Relaxed surfaces of FrScTe2 (C2/c)

Miller indices refer to the conventional cell with roughly a = 12.7 Å, b = 12.7 Å, c = 18.3 Å, beta = 100.0°. A slab's termination, or an adsorbate's site, needn't be the most stable one. Unless it was free, the lattice is the bulk crystal's, which may come from another functional.

A (001) slab (8 Fr, 8 Sc and 16 Te atoms), relaxed in r2SCAN:
32
Lattice="8.981 0 0 -0.0001 8.981 0 0 0 32.3721" pbc="T T F"
Te 3.375 0.002 8.34
Te 7.865 0 8.448
Fr 3.378 4.494 9.22
Fr 7.867 4.496 9.245
Sc 1.17 0.004 10.019
Sc 5.579 0.004 10.021
Te 1.1 2.298 11.636
Te 5.649 2.297 11.639
Te 1.101 6.69 11.634
Te 5.648 6.69 11.636
Sc 3.374 2.222 13.233
Sc 3.373 6.766 13.232
Fr 7.867 4.502 14.201
Fr 7.867 8.978 14.163
Te 3.371 0.003 14.922
Te 3.37 4.494 14.861
Te 7.862 2.248 17.45
Te 7.862 6.739 17.511
Fr 3.366 2.255 18.209
Fr 3.366 6.731 18.171
Sc 7.859 0.03 19.139
Sc 7.859 4.467 19.14
Te 1.151 4.543 20.738
Te 5.585 4.543 20.736
Te 1.152 8.935 20.736
Te 5.584 8.936 20.734
Sc 1.081 2.248 22.353
Sc 5.654 2.248 22.351
Fr 3.365 6.737 23.127
Fr 7.855 6.739 23.152
Te 3.368 2.251 23.924
Te 7.857 2.25 24.032

A (110) slab (16 Fr, 16 Sc and 32 Te atoms), relaxed in r2SCAN with the first 38 atoms held:
64
Lattice="8.981 0 0 -2.2518 18.3422 0 0 0 35.9646" pbc="T T F"
Sc 6.736 3.637 12.745
Te 0.032 5.212 13.009
Te 4.452 5.201 13.006
Te 2.277 14.244 14.046
Te 6.698 14.233 14.043
Sc -0.007 15.807 14.307
Te 6.74 1.743 14.801
Fr 2.239 2.404 14.874
Fr 2.254 7.457 15.514
Fr 6.72 7.465 15.517
Te 0.001 10.702 15.916
Te 4.484 10.776 15.923
Sc 2.211 12.391 16.119
Sc 6.764 12.383 16.118
Fr 4.492 16.501 16.611
Te -0.013 17.224 16.709
Sc 6.736 3.071 17.263
Te 4.45 4.648 17.391
Te 0.034 4.659 17.39
Te 2.28 13.695 18.574
Te 6.695 13.683 18.574
Sc -0.007 15.272 18.702
Te 6.742 1.118 19.256
Fr 2.237 1.841 19.354
Sc -0.035 5.959 19.847
Sc 4.518 5.951 19.846
Te 2.245 7.567 20.042
Te 6.729 7.64 20.049
Fr 0.009 10.877 20.447
Fr 4.475 10.886 20.45
Fr 4.49 15.938 21.09
Te -0.011 16.599 21.163
Sc 6.736 2.535 21.658
Te 0.031 4.109 21.922
Te 4.452 4.099 21.919
Te 2.277 13.141 22.959
Te 6.698 13.13 22.956
Sc -0.007 14.705 23.22
Te 0.102 6.069 8.611
Te 4.325 6.062 8.616
Sc 6.707 5.36 9.787
Te 6.731 2.583 10.218
Fr 2.231 2.902 10.182
Sc 0.213 7.218 11.08
Sc 4.22 7.212 11.084
Te 6.706 8.444 11.277
Te 2.215 9.002 11.785
Fr -0.079 11.958 11.897
Fr 4.599 11.826 12.043
Fr 4.799 17.334 12.066
Te -0.114 17.618 12.316
Te 6.843 0.725 23.649
Fr 1.93 1.008 23.899
Fr 2.13 6.517 23.921
Fr 6.808 6.384 24.068
Te 4.515 9.341 24.18
Te 0.023 9.898 24.687
Sc 2.509 11.13 24.881
Sc 6.516 11.125 24.885
Te -0.002 15.759 25.746
Fr 4.498 15.441 25.783
Sc 0.022 12.983 26.178
Te 2.404 12.28 27.349
Te 6.627 12.273 27.354

A (11-1) slab (16 Fr, 16 Sc and 32 Te atoms), relaxed in r2SCAN with the first 32 atoms held:
64
Lattice="8.981 0 0 -2.2519 19.4074 0 0 0 33.5489" pbc="T T F"
Te 4.452 5.449 12.771
Te 0.031 5.46 12.769
Te 0 11.671 12.83
Te 4.484 11.74 12.803
Sc -0.007 17.01 13.206
Sc 6.736 3.94 13.258
Te 6.695 15.541 13.823
Te 2.279 15.55 13.817
Fr 2.254 8.604 13.964
Fr 6.72 8.613 13.963
Te -0.011 19.32 14.783
Fr 4.49 18.699 15.022
Fr 2.239 3.822 15.716
Te 6.74 3.202 15.955
Fr 0.009 13.908 16.775
Fr 4.475 13.917 16.774
Te 0.034 6.98 16.915
Te 4.449 6.971 16.921
Sc 6.736 5.511 17.532
Sc -0.007 18.582 17.48
Te 2.245 10.781 17.935
Te 6.729 10.85 17.908
Te 2.277 17.073 17.967
Te 6.697 17.062 17.968
Sc -0.035 9.264 18.501
Sc 4.518 9.256 18.503
Te 2.239 1.536 18.963
Fr 6.744 0.849 19.208
Fr 2.237 5.379 19.954
Te 6.742 4.692 20.199
Sc 2.211 16.379 20.658
Sc 6.764 16.372 20.661
Te 4.312 4.32 8.447
Te 0.028 4.39 8.453
Fr 4.761 10.784 8.542
Te 2.392 13.902 9.542
Te 6.639 13.988 9.574
Sc 6.656 4.309 9.88
Te 6.618 7.549 9.88
Te 2.171 8.433 9.984
Sc 0.05 15.137 10.092
Sc 4.102 6.445 10.161
Sc 0.187 6.524 10.151
Fr 4.481 17.275 10.541
Te 0.033 17.817 10.532
Fr 2.164 2.33 11.117
Te 6.721 1.889 11.447
Sc 2.246 13.221 12.25
Sc 6.738 13.228 12.265
Te 4.486 14.781 21.08
Te 0.048 8.615 21.198
Te 4.42 8.577 21.207
Te -0.003 14.796 21.415
Sc 2.249 0.775 21.66
Sc 6.738 7.023 21.787
Fr 2.265 11.691 21.758
Fr 6.703 11.642 21.858
Te 2.325 18.638 22.233
Te 6.649 18.64 22.236
Te 2.307 2.881 23.301
Fr 6.598 2.659 23.526
Fr 1.96 6.54 24.161
Te 6.858 6.482 24.389
Fr -0.003 17.128 24.739

A (111) slab (16 Fr, 16 Sc and 32 Te atoms), relaxed in r2SCAN with the first 26 atoms held:
64
Lattice="8.981 0 0 -2.2517 21.3902 0 0 0 30.7347" pbc="T T F"
Te 2.245 15.453 12.749
Te 6.729 15.517 12.787
Te 0.032 11.526 13.018
Te 4.452 11.518 13.01
Te 6.74 7.626 13.202
Fr 6.744 3.614 13.353
Fr 2.239 8.197 13.544
Te 2.239 4.231 13.744
Te 4.531 0.245 13.968
Te 8.947 0.234 13.964
Fr 0.01 18.293 14.497
Fr 4.475 18.3 14.504
Sc 2.245 1.625 14.742
Sc 6.736 7.807 15.993
Fr 2.254 12.523 16.231
Fr 6.72 12.53 16.237
Te 0.034 9.198 16.77
Te 4.45 9.188 16.766
Te 6.742 5.202 16.991
Fr 6.742 1.236 17.191
Fr 2.237 5.818 17.381
Te 2.241 1.806 17.533
Te 2.278 19.305 17.724
Te 6.698 19.296 17.717
Te 0.001 15.306 17.948
Te 4.484 15.37 17.985
Fr 2.265 17.222 9.09
Fr 6.708 17.231 9.087
Te 0.031 13.92 9.192
Te 4.454 13.898 9.189
Fr 6.732 5.816 9.401
Te 6.744 9.875 9.41
Fr 2.243 10.326 9.479
Sc 6.739 12.532 9.854
Te 2.244 6.573 9.964
Te -0.045 2.611 10.092
Te 4.536 2.616 10.094
Te 0 19.876 10.522
Te 4.484 19.936 10.567
Sc 2.244 4.04 10.912
Sc 0.036 0.113 11.177
Sc 4.462 0.119 11.181
Sc 0.018 14.083 11.979
Sc 4.465 14.074 11.975
Sc 6.736 10.091 12.216
Sc -0.007 20.732 18.519
Sc 2.264 16.749 18.759
Sc 6.711 16.74 18.756
Sc -0.035 9.32 19.557
Sc 4.52 9.314 19.554
Sc 6.737 5.393 19.823
Te 2.246 10.886 20.168
Te 6.729 10.947 20.212
Te 0.045 6.821 20.642
Te 4.445 6.816 20.64
Te 6.737 2.859 20.77
Sc -0.01 18.291 20.881
Fr 2.249 3.616 21.334
Fr 4.487 20.497 21.256
Te -0.015 20.947 21.325
Te 2.276 16.924 21.546
Te 6.699 16.903 21.543
Fr 0.022 13.591 21.648
Fr 4.465 13.601 21.645
